Relaxed structures from a DFT study of these cases:
- an N dangling bond (backed by three Ga) with O in place of the N near the interface of SiO2 on the polar faces of GaN
- an N dangling bond (backed by three Ga) near the interface of SiO2 on the polar faces of GaN

They can include metastable forms and reference structures, such as a clean host or a free molecule. Learned potentials proposed many of the starting structures, and made any amorphous part.

A periodic cell (Ga79H5N74O74Si33), relaxed in r2SCAN:
265
Lattice="11.4786 0 0 -0.4415 11.4701 0 0.483 -0.349 25.1699" pbc="T T T"
N 2.267 8.859 0.436
N 8.461 7.226 0.51
N 4.589 11.116 0.602
N 9.374 4.191 0.702
N 6.243 4.891 0.747
N 3.214 5.745 0.721
N 0.103 6.509 0.712
N 5.399 8.022 0.686
N 1.871 0.468 0.847
N 1 3.486 0.849
N 7.736 10.35 0.843
N 10.318 1.189 0.903
N 7.193 1.93 0.896
N 4.101 2.73 0.963
O 10.71 9.564 0.998
Ga 4.056 9.354 1.217
Ga 3.711 0.888 1.345
Ga 8.009 5.443 1.269
Ga 1.869 7.071 1.269
Ga 10.241 7.748 1.266
Ga 7.186 8.555 1.33
Ga 1.018 10.103 1.32
Ga 6.759 0.114 1.378
Ga 8.974 2.435 1.435
Ga 2.756 4.006 1.438
Ga 11.113 4.757 1.362
Ga 4.99 6.211 1.374
Ga 0.559 1.72 1.504
Ga 5.874 3.192 1.524
Ga 9.452 10.9 1.489
N 4.082 9.322 3.218
N 6.745 0.124 3.34
N 3.671 0.896 3.327
N 11.139 4.73 3.319
N 8.05 5.5 3.257
N 4.978 6.261 3.314
N 1.887 7.052 3.251
N 10.237 7.772 3.254
N 7.18 8.54 3.281
N 1.02 10.08 3.284
N 0.577 1.685 3.422
N 8.945 2.442 3.387
N 5.861 3.195 3.437
N 2.759 3.983 3.37
N 9.408 10.855 3.416
Ga 3.207 5.777 3.95
Ga 0.111 6.526 3.911
Ga 8.494 7.263 3.943
Ga 5.404 8.055 3.924
Ga 2.34 8.822 3.933
Ga 10.735 9.545 3.932
Ga 1.907 0.384 3.969
Ga 10.281 1.175 4.027
Ga 7.184 1.903 4.008
Ga 4.076 2.684 4.002
Ga 0.992 3.481 4
Ga 9.367 4.245 3.963
Ga 6.307 5.001 3.981
Ga 7.629 10.32 3.972
Ga 4.536 11.084 3.957
N 1.889 0.383 5.922
N 7.168 1.915 5.945
N 0.99 3.464 5.931
N 9.364 4.245 5.915
N 6.297 5.003 5.929
N 3.222 5.764 5.896
N 0.12 6.522 5.882
N 8.496 7.277 5.905
N 5.418 8.051 5.897
N 2.344 8.829 5.895
N 10.741 9.558 5.894
N 7.628 10.323 5.928
N 4.539 11.09 5.923
N 10.28 1.165 5.973
N 4.07 2.694 5.953
Ga 8.932 2.452 6.54
Ga 11.14 4.732 6.535
Ga 1.9 7.039 6.508
Ga 10.263 7.793 6.537
Ga 9.409 10.818 6.545
Ga 6.749 0.128 6.57
Ga 3.646 0.893 6.559
Ga 0.589 1.673 6.569
Ga 5.851 3.216 6.557
Ga 2.744 3.995 6.559
Ga 8.046 5.509 6.595
Ga 4.977 6.272 6.574
Ga 7.18 8.547 6.573
Ga 4.105 9.312 6.575
Ga 1.007 10.081 6.574
N 1.925 7.042 8.435
N 6.759 0.134 8.528
N 3.639 0.897 8.511
N 0.602 1.665 8.526
N 8.916 2.45 8.468
N 5.839 3.224 8.505
N 2.714 4.007 8.5
N 11.136 4.711 8.478
N 4.984 6.269 8.539
N 10.257 7.795 8.492
N 7.192 8.553 8.539
N 4.122 9.312 8.55
N 9.429 10.806 8.497
N 8.027 5.505 8.559
N 1.011 10.088 8.554
Ga 10.263 1.169 9.019
Ga 0.154 6.518 9.002
Ga 7.159 1.944 9.136
Ga 4.045 2.724 9.068
Ga 9.367 4.216 9.134
Ga 2.33 8.792 9.146
Ga 4.541 11.127 9.131
Ga 1.903 0.392 9.231
Ga 0.972 3.456 9.19
Ga 6.259 4.98 9.242
Ga 3.209 5.769 9.182
Ga 8.507 7.28 9.202
Ga 5.455 8.023 9.211
Ga 10.742 9.539 9.21
Ga 7.669 10.337 9.172
N 10.228 1.18 10.897
N 0.222 6.518 10.867
N 3.983 2.756 10.953
N 7.121 1.952 11.085
N 9.352 4.202 11.072
N 3.222 5.762 11.106
N 2.369 8.795 11.095
N 7.736 10.363 11.12
N 4.531 11.147 11.116
N 0.897 3.426 11.214
N 8.506 7.267 11.181
N 5.481 8.047 11.233
N 1.925 0.403 11.288
N 6.212 4.952 11.255
N 10.788 9.483 11.253
Ga 4.123 9.336 11.489
Ga 11.102 4.84 11.607
Ga 6.796 0.156 11.707
Ga 3.744 1.044 11.745
Ga 0.429 1.57 11.709
Ga 8.918 2.412 11.671
Ga 5.716 3.116 11.731
Ga 10.347 7.591 11.673
Ga 9.534 10.904 11.684
Ga 2.714 3.996 11.799
Ga 8.013 5.446 11.772
Ga 1.89 6.996 11.791
Ga 7.268 8.615 11.894
Ga 1.092 10.031 11.922
Ga 4.911 6.263 11.962
O 10.63 6.04 13.057
O 10.962 0.327 13.189
O 4.881 2.042 13.212
H 2.728 3.935 13.324
H 1.675 6.934 13.299
O 6.65 -0.158 13.45
O 8.939 1.992 13.436
O 8.179 5.306 13.563
O 7.405 8.939 13.688
O 1.475 9.775 13.668
O 4.808 6.365 13.788
Si 9.602 5.579 14.245
Si 9.827 0.93 14.258
Si 7.077 10.359 14.409
Si 4.963 2.426 14.815
O 8.504 11.121 14.754
O 6.064 3.639 14.871
O 3.18 8.084 14.896
Si 2.396 9.498 14.946
O 10.136 4.249 14.966
O 3.552 10.651 14.965
Si 3.942 6.674 15.118
O 3.514 2.917 15.338
O 2.823 5.492 15.327
O 9.628 6.832 15.272
O 10.587 1.682 15.47
O 0.983 3.51 15.681
O 6.108 10.243 15.719
O 5.438 1.204 15.75
Si 10.896 3.209 15.937
Si 2.496 4.028 15.934
O 7.379 5.842 16.032
Si 4.744 11.084 15.985
Si 6.783 4.315 16.162
O 1.547 9.556 16.308
Si 8.527 6.948 16.437
O 4.797 6.792 16.532
O 7.908 3.293 16.703
O 8.194 8.527 16.655
O 10.511 9.872 16.857
O 5.627 4.445 17.297
O 10.355 3.355 17.475
O 2.624 4.112 17.521
Si 0.503 9.589 17.513
Si 9.03 9.653 17.488
O 4.236 10.805 17.494
O 8.12 10.979 17.679
Si 5.279 5.94 17.85
O 9.127 6.474 17.864
Si 8.824 3.205 18.048
O 0.529 8.166 18.309
O 0.923 10.794 18.532
O 6.61 6.436 18.681
O 8.578 1.823 18.829
Si 2.757 4.869 18.923
O 4.07 5.827 18.912
Si 4.883 -0.179 19.026
Si 8.017 0.318 18.992
O 9.38 9.196 19.01
O 6.426 0.274 19.144
O 8.36 4.367 19.089
Si 8.144 5.977 19.058
O 1.468 5.804 19.213
O 3.998 1.158 19.285
Si 0.998 7.302 19.602
O 2.925 3.662 19.965
O 4.034 10.047 20.012
Si 1.201 -0.132 20.059
O 1.644 1.412 20.272
Si 3.129 2.1 20.29
O 2.27 8.055 20.254
O 8.154 11.08 20.339
Si 9.438 10.105 20.36
O 8.604 6.629 20.454
O 10.701 11.104 20.479
O 11.236 7.133 20.653
Si 2.874 9.386 20.95
O 1.691 10.484 21.06
Si 9.775 7.367 21.299
O 9.488 8.953 21.478
O 3.95 2.183 21.678
O 5.36 0.035 22.325
O 3.236 8.952 22.482
Si 4.83 1.465 22.808
O 9.661 6.75 22.82
O 5.727 8.95 23.392
O 4.914 4.465 23.511
O 11.058 4.585 23.541
O 1.121 7.63 23.473
O 6.04 2.231 23.581
O 9.776 2.222 23.625
O 8.359 4.405 23.63
O 2.32 5.031 23.572
O 1.123 1.208 23.727
O 6.976 6.557 23.662
O 7.787 -0.254 23.821
O 4.273 6.905 23.799
O 8.305 8.639 23.814
Si 2.252 8.709 23.771
Ga 5.602 10.688 23.771
O 9.918 10.653 23.824
Ga 0.754 5.898 23.916
Si 8.53 7.059 23.935
O 1.6 10.199 23.881
O 3.7 1.006 23.951
Si 9.787 3.762 24.046
Ga 6.6 4 23.966
Ga 10.861 0.886 24.093
Si 3.771 5.38 24.092
Si 5.732 7.555 24.082
Si 8.461 10.166 24.238
Si 2.297 0.274 24.253
H 7.647 1.549 25.039
H 1.494 3.081 24.995
H 4.668 2.408 25.118

A periodic cell (Ga79H5N74O74Si33, charge +2), relaxed in r2SCAN:
265
Lattice="11.4786 0 0 -0.4415 11.4701 0 0.483 -0.349 25.1699" pbc="T T T"
N 2.271 8.86 0.431
N 8.463 7.229 0.509
N 4.593 11.118 0.603
N 9.377 4.195 0.704
N 6.247 4.897 0.746
N 3.219 5.748 0.721
N 0.106 6.511 0.707
N 5.401 8.024 0.682
N 1.877 0.47 0.846
N 7.737 10.352 0.846
N 10.323 1.191 0.904
N 7.197 1.934 0.895
N 1.004 3.489 0.851
N 4.102 2.731 0.956
O 10.713 9.564 1.005
Ga 4.057 9.355 1.208
Ga 3.714 0.889 1.338
Ga 8.015 5.449 1.264
Ga 1.87 7.075 1.259
Ga 10.243 7.748 1.256
Ga 7.189 8.557 1.322
Ga 1.021 10.104 1.308
Ga 6.764 0.116 1.373
Ga 8.981 2.438 1.428
Ga 2.758 4.01 1.434
Ga 11.117 4.762 1.354
Ga 4.992 6.219 1.37
Ga 0.564 1.723 1.497
Ga 5.877 3.195 1.514
Ga 9.456 10.901 1.479
N 4.085 9.323 3.217
N 6.749 0.126 3.34
N 3.675 0.899 3.326
N 11.143 4.732 3.32
N 8.053 5.502 3.26
N 4.982 6.263 3.316
N 1.891 7.053 3.251
N 10.241 7.773 3.253
N 7.183 8.541 3.28
N 1.025 10.081 3.282
N 0.581 1.687 3.422
N 8.95 2.444 3.387
N 5.864 3.197 3.433
N 2.764 3.985 3.371
N 9.412 10.856 3.414
Ga 3.211 5.778 3.946
Ga 0.115 6.528 3.905
Ga 8.499 7.265 3.939
Ga 5.409 8.057 3.921
Ga 2.344 8.823 3.928
Ga 10.74 9.546 3.922
Ga 1.911 0.383 3.962
Ga 10.286 1.174 4.021
Ga 7.189 1.903 4.002
Ga 4.081 2.683 3.997
Ga 0.996 3.482 3.995
Ga 9.372 4.245 3.958
Ga 6.311 5.001 3.977
Ga 7.634 10.32 3.966
Ga 4.541 11.084 3.951
N 1.892 0.387 5.92
N 7.17 1.919 5.943
N 0.995 3.469 5.933
N 9.368 4.25 5.916
N 6.3 5.006 5.93
N 3.225 5.768 5.9
N 0.124 6.527 5.884
N 8.5 7.28 5.906
N 5.421 8.054 5.898
N 2.346 8.832 5.896
N 10.744 9.561 5.892
N 7.631 10.326 5.925
N 4.541 11.094 5.921
N 10.283 1.168 5.971
N 4.074 2.697 5.953
Ga 8.935 2.456 6.538
Ga 11.144 4.738 6.532
Ga 1.902 7.046 6.504
Ga 10.265 7.8 6.533
Ga 9.41 10.822 6.543
Ga 6.751 0.131 6.568
Ga 3.648 0.896 6.557
Ga 0.591 1.677 6.568
Ga 5.855 3.22 6.556
Ga 2.749 3.998 6.557
Ga 8.049 5.514 6.594
Ga 4.98 6.279 6.574
Ga 7.182 8.553 6.572
Ga 4.108 9.318 6.573
Ga 1.008 10.087 6.573
N 1.929 7.045 8.442
N 6.762 0.135 8.526
N 3.641 0.899 8.511
N 0.605 1.668 8.526
N 8.918 2.453 8.466
N 5.842 3.225 8.504
N 2.715 4.009 8.508
N 11.14 4.715 8.483
N 4.986 6.27 8.544
N 10.261 7.798 8.493
N 7.195 8.555 8.538
N 4.127 9.314 8.55
N 9.433 10.808 8.494
N 8.03 5.507 8.559
N 1.014 10.092 8.555
Ga 10.268 1.168 9.021
Ga 0.156 6.52 9
Ga 7.163 1.942 9.138
Ga 4.053 2.719 9.069
Ga 9.37 4.215 9.136
Ga 2.337 8.8 9.145
Ga 4.546 11.129 9.136
Ga 1.907 0.396 9.24
Ga 0.973 3.451 9.197
Ga 6.264 4.977 9.247
Ga 3.213 5.769 9.176
Ga 8.511 7.282 9.204
Ga 5.46 8.027 9.217
Ga 10.746 9.543 9.216
Ga 7.675 10.338 9.174
N 10.228 1.185 10.895
N 0.227 6.526 10.87
N 3.983 2.761 10.954
N 7.123 1.955 11.083
N 9.359 4.206 11.072
N 3.227 5.764 11.116
N 2.376 8.801 11.099
N 7.739 10.364 11.12
N 4.532 11.153 11.115
N 0.895 3.43 11.227
N 8.51 7.269 11.177
N 5.484 8.051 11.232
N 1.927 0.411 11.291
N 6.217 4.95 11.253
N 10.788 9.487 11.253
Ga 4.132 9.347 11.508
Ga 11.101 4.847 11.623
Ga 6.797 0.161 11.715
Ga 0.421 1.564 11.735
Ga 8.917 2.416 11.678
Ga 5.72 3.117 11.746
Ga 10.343 7.601 11.691
Ga 9.53 10.911 11.694
Ga 3.748 1.048 11.764
Ga 2.717 3.993 11.789
Ga 8.014 5.452 11.776
Ga 1.893 7.013 11.765
Ga 7.269 8.617 11.9
Ga 1.087 10.044 11.93
Ga 4.928 6.271 11.97
O 10.637 6.061 13.057
O 10.97 0.343 13.185
O 4.887 2.033 13.204
H 2.735 3.944 13.322
H 1.683 6.918 13.29
O 8.928 1.979 13.432
O 6.199 11.278 13.445
O 8.193 5.303 13.557
O 7.407 8.922 13.689
O 1.461 9.767 13.665
O 4.826 6.363 13.785
Si 9.824 0.928 14.265
Si 9.61 5.582 14.253
Si 7.079 10.342 14.418
O 8.51 11.106 14.731
Si 4.966 2.42 14.817
O 3.153 8.059 14.845
O 6.064 3.633 14.861
O 10.159 4.242 14.936
Si 2.388 9.488 14.943
O 3.559 10.623 14.951
Si 3.936 6.664 15.105
O 3.509 2.91 15.314
O 2.815 5.473 15.265
O 9.634 6.83 15.276
O 10.578 1.68 15.473
O 5.432 1.189 15.739
O 0.986 3.491 15.675
O 6.108 10.233 15.721
Si 10.896 3.207 15.938
Si 2.493 4.02 15.92
O 7.375 5.848 16.014
Si 4.739 11.069 15.984
Si 6.782 4.32 16.154
O 1.55 9.539 16.305
Si 8.523 6.951 16.438
O 4.77 6.787 16.523
O 8.192 8.53 16.641
O 7.909 3.301 16.691
O 10.511 9.866 16.846
O 5.619 4.452 17.281
O 10.351 3.37 17.466
O 2.637 4.153 17.497
Si 0.499 9.581 17.509
Si 9.03 9.652 17.482
O 4.222 10.793 17.488
O 8.123 10.98 17.666
Si 5.274 5.942 17.847
O 9.122 6.475 17.861
Si 8.819 3.211 18.043
O 0.527 8.158 18.302
O 0.921 10.784 18.528
O 6.608 6.443 18.665
O 8.578 1.824 18.815
Si 2.757 4.883 18.918
O 4.072 5.838 18.914
Si 4.881 -0.177 19.016
Si 8.015 0.321 18.977
O 9.378 9.193 19.003
O 6.423 0.278 19.121
O 8.348 4.369 19.083
Si 8.138 5.979 19.056
O 1.468 5.808 19.219
O 3.992 1.159 19.271
Si 0.992 7.306 19.603
O 2.925 3.661 19.94
Si 1.189 -0.131 20.049
O 4.037 10.061 20.021
O 1.625 1.418 20.244
Si 3.109 2.098 20.261
O 2.26 8.066 20.26
O 8.145 11.082 20.327
Si 9.427 10.105 20.352
O 8.596 6.626 20.455
O 10.694 11.098 20.478
O 11.231 7.14 20.654
Si 2.866 9.399 20.943
O 1.692 10.506 21.061
Si 9.768 7.372 21.29
O 9.467 8.956 21.477
O 3.912 2.168 21.668
O 5.425 0.07 22.312
O 3.234 8.982 22.486
Si 4.81 1.474 22.785
O 9.667 6.757 22.82
O 5.713 8.954 23.392
O 4.918 4.46 23.509
O 11.068 4.573 23.543
O 1.129 7.623 23.465
O 9.763 2.215 23.642
O 6.009 2.263 23.562
O 8.373 4.415 23.627
O 2.32 5.017 23.579
O 1.13 1.22 23.735
O 6.976 6.55 23.663
O 7.787 -0.247 23.83
O 4.282 6.894 23.787
O 8.285 8.638 23.82
Si 2.244 8.714 23.762
O 9.922 10.649 23.838
Ga 5.605 10.689 23.778
O 3.715 0.958 23.933
Ga 0.754 5.896 23.9
Si 8.534 7.06 23.928
O 1.567 10.191 23.896
Si 9.794 3.76 24.043
Ga 6.618 4.045 23.957
Ga 10.866 0.884 24.081
Si 3.767 5.378 24.092
Si 5.735 7.555 24.075
Si 2.292 0.266 24.248
Si 8.46 10.166 24.237
H 7.666 1.55 25.038
H 1.497 3.084 24.996
H 4.667 2.413 25.111

A periodic cell (Ga79H5N74O74Si33, charge +1, net moment 1 μB), relaxed in r2SCAN:
265
Lattice="11.4786 0 0 -0.4415 11.4701 0 0.483 -0.349 25.1699" pbc="T T T"
N 2.269 8.86 0.436
N 8.462 7.23 0.511
N 4.591 11.119 0.606
N 9.377 4.195 0.704
N 6.246 4.897 0.748
N 3.217 5.747 0.724
N 0.106 6.51 0.712
N 5.399 8.025 0.687
N 1.875 0.47 0.848
N 7.737 10.353 0.846
N 10.322 1.191 0.906
N 7.196 1.934 0.897
N 1.003 3.489 0.853
N 4.102 2.731 0.959
O 10.712 9.566 1.002
Ga 4.056 9.356 1.219
Ga 3.713 0.89 1.349
Ga 8.014 5.448 1.272
Ga 1.87 7.074 1.268
Ga 10.243 7.75 1.266
Ga 7.188 8.559 1.33
Ga 1.02 10.104 1.319
Ga 6.763 0.118 1.382
Ga 8.979 2.438 1.436
Ga 2.758 4.008 1.441
Ga 11.116 4.76 1.363
Ga 4.992 6.217 1.377
Ga 0.562 1.722 1.505
Ga 5.876 3.195 1.521
Ga 9.455 10.902 1.489
N 4.084 9.324 3.221
N 6.748 0.127 3.343
N 3.674 0.9 3.33
N 11.142 4.733 3.323
N 8.052 5.503 3.261
N 4.98 6.264 3.318
N 1.89 7.054 3.254
N 10.24 7.774 3.256
N 7.182 8.543 3.283
N 1.023 10.083 3.286
N 0.58 1.688 3.426
N 8.949 2.445 3.389
N 5.863 3.198 3.436
N 2.762 3.986 3.374
N 9.411 10.857 3.418
Ga 3.209 5.78 3.95
Ga 0.113 6.53 3.91
Ga 8.497 7.267 3.944
Ga 5.407 8.058 3.925
Ga 2.342 8.825 3.934
Ga 10.737 9.548 3.931
Ga 1.909 0.386 3.969
Ga 10.284 1.177 4.027
Ga 7.187 1.906 4.007
Ga 4.08 2.686 4.002
Ga 0.994 3.484 4
Ga 9.37 4.247 3.964
Ga 6.309 5.003 3.982
Ga 7.632 10.323 3.972
Ga 4.54 11.087 3.957
N 1.892 0.386 5.924
N 7.171 1.918 5.946
N 0.995 3.467 5.937
N 9.368 4.248 5.919
N 6.3 5.005 5.933
N 3.225 5.766 5.903
N 0.124 6.525 5.887
N 8.499 7.279 5.908
N 5.421 8.053 5.901
N 2.347 8.831 5.901
N 10.744 9.56 5.896
N 7.631 10.325 5.929
N 4.542 11.093 5.925
N 10.284 1.167 5.975
N 4.074 2.696 5.956
Ga 8.936 2.454 6.54
Ga 11.144 4.734 6.533
Ga 1.902 7.042 6.504
Ga 10.265 7.797 6.534
Ga 9.412 10.821 6.545
Ga 6.753 0.131 6.57
Ga 3.649 0.894 6.558
Ga 0.591 1.674 6.569
Ga 5.857 3.217 6.557
Ga 2.749 3.995 6.556
Ga 8.05 5.511 6.596
Ga 4.982 6.275 6.573
Ga 7.184 8.551 6.574
Ga 4.11 9.316 6.574
Ga 1.009 10.085 6.573
N 1.927 7.045 8.445
N 6.763 0.135 8.529
N 3.642 0.899 8.512
N 0.605 1.667 8.529
N 8.92 2.452 8.47
N 5.844 3.225 8.506
N 2.717 4.008 8.508
N 11.14 4.714 8.486
N 4.986 6.27 8.547
N 10.261 7.797 8.495
N 7.195 8.555 8.541
N 9.432 10.809 8.498
N 8.031 5.506 8.562
N 4.127 9.314 8.552
N 1.014 10.092 8.556
Ga 10.265 1.17 9.021
Ga 0.151 6.522 8.993
Ga 7.164 1.943 9.137
Ga 4.053 2.721 9.064
Ga 9.368 4.216 9.135
Ga 2.335 8.804 9.137
Ga 4.546 11.131 9.132
Ga 1.906 0.397 9.235
Ga 0.973 3.453 9.191
Ga 6.266 4.978 9.244
Ga 3.212 5.769 9.167
Ga 8.508 7.282 9.202
Ga 5.46 8.028 9.213
Ga 10.743 9.545 9.21
Ga 7.673 10.339 9.173
N 10.232 1.182 10.898
N 0.226 6.524 10.87
N 3.989 2.756 10.951
N 7.126 1.953 11.086
N 9.361 4.203 11.074
N 3.229 5.761 11.118
N 2.376 8.805 11.096
N 7.74 10.363 11.122
N 4.536 11.15 11.115
N 0.902 3.428 11.225
N 8.511 7.266 11.181
N 5.485 8.048 11.234
N 1.93 0.408 11.294
N 6.219 4.95 11.256
N 10.79 9.486 11.252
Ga 4.137 9.344 11.496
Ga 11.104 4.838 11.616
Ga 6.802 0.157 11.712
Ga 0.427 1.564 11.725
Ga 8.921 2.412 11.675
Ga 5.725 3.114 11.735
Ga 1.897 7.014 11.732
Ga 10.343 7.602 11.679
Ga 9.533 10.907 11.687
Ga 3.751 1.044 11.754
Ga 2.722 3.984 11.781
Ga 8.019 5.446 11.772
Ga 7.273 8.616 11.896
Ga 1.087 10.042 11.924
Ga 4.934 6.266 11.966
O 10.655 6.049 13.064
O 10.967 0.332 13.191
O 4.882 2.034 13.205
H 2.753 3.937 13.314
H 1.698 6.93 13.271
O 6.641 -0.179 13.448
O 8.933 1.982 13.436
O 8.199 5.302 13.557
O 7.403 8.923 13.689
O 1.45 9.754 13.666
O 4.82 6.355 13.786
Si 9.617 5.576 14.248
Si 9.822 0.923 14.262
Si 7.074 10.344 14.411
O 8.504 11.106 14.74
Si 4.963 2.415 14.812
O 3.142 8.048 14.848
O 6.061 3.628 14.866
Si 2.38 9.479 14.94
O 10.158 4.241 14.951
O 3.552 10.614 14.952
Si 3.93 6.654 15.102
O 3.509 2.906 15.322
O 2.803 5.468 15.264
O 9.634 6.825 15.275
O 10.574 1.672 15.478
O 5.424 1.184 15.74
O 0.984 3.48 15.687
O 6.104 10.229 15.718
Si 10.892 3.198 15.941
Si 2.49 4.015 15.92
O 7.369 5.846 16.017
Si 4.735 11.063 15.979
Si 6.78 4.316 16.154
O 1.547 9.532 16.307
Si 8.521 6.946 16.433
O 4.759 6.776 16.524
O 8.191 8.525 16.642
O 7.908 3.299 16.693
O 10.508 9.864 16.849
O 5.621 4.446 17.287
O 10.349 3.358 17.474
O 2.64 4.151 17.498
Si 0.497 9.577 17.51
Si 9.026 9.649 17.48
O 4.219 10.787 17.485
O 8.118 10.977 17.667
Si 5.27 5.937 17.847
O 9.119 6.47 17.859
Si 8.816 3.206 18.045
O 0.521 8.156 18.307
O 0.92 10.782 18.527
O 6.604 6.441 18.666
O 8.567 1.821 18.819
Si 2.756 4.878 18.919
O 4.072 5.83 18.921
Si 4.873 -0.184 19.014
Si 8.008 0.315 18.978
O 9.37 9.19 19.002
O 6.416 0.269 19.122
O 8.345 4.366 19.085
Si 8.135 5.976 19.054
O 1.466 5.803 19.217
O 3.987 1.155 19.266
Si 0.989 7.3 19.605
O 2.917 3.655 19.942
Si 1.187 -0.136 20.049
O 4.026 10.056 20.018
O 1.626 1.41 20.249
Si 3.111 2.093 20.265
O 2.259 8.058 20.259
O 8.14 11.077 20.327
Si 9.423 10.101 20.351
O 8.594 6.625 20.452
O 10.688 11.098 20.469
O 11.227 7.132 20.654
Si 2.861 9.392 20.948
O 1.681 10.492 21.06
Si 9.764 7.367 21.294
O 9.47 8.953 21.473
O 3.922 2.165 21.663
O 5.414 0.06 22.32
O 3.232 8.973 22.486
Si 4.812 1.471 22.791
O 9.658 6.755 22.82
O 5.714 8.955 23.395
O 4.917 4.462 23.51
O 11.063 4.581 23.54
O 1.129 7.623 23.468
O 9.772 2.22 23.634
O 6.014 2.258 23.56
O 8.368 4.41 23.625
O 2.321 5.02 23.579
O 1.128 1.214 23.732
O 6.975 6.554 23.666
O 7.785 -0.247 23.827
O 4.279 6.897 23.792
O 8.291 8.642 23.817
Si 2.247 8.712 23.771
Ga 5.603 10.689 23.789
O 9.919 10.653 23.829
O 3.709 0.97 23.934
Ga 0.755 5.896 23.914
Si 8.531 7.064 23.935
O 1.578 10.194 23.892
Si 9.793 3.762 24.047
Ga 6.613 4.039 23.966
Ga 10.864 0.886 24.092
Si 3.768 5.378 24.097
Si 5.732 7.557 24.083
Si 8.46 10.169 24.24
Si 2.292 0.268 24.254
H 7.663 1.549 25.04
H 1.496 3.084 24.999
H 4.663 2.41 25.114
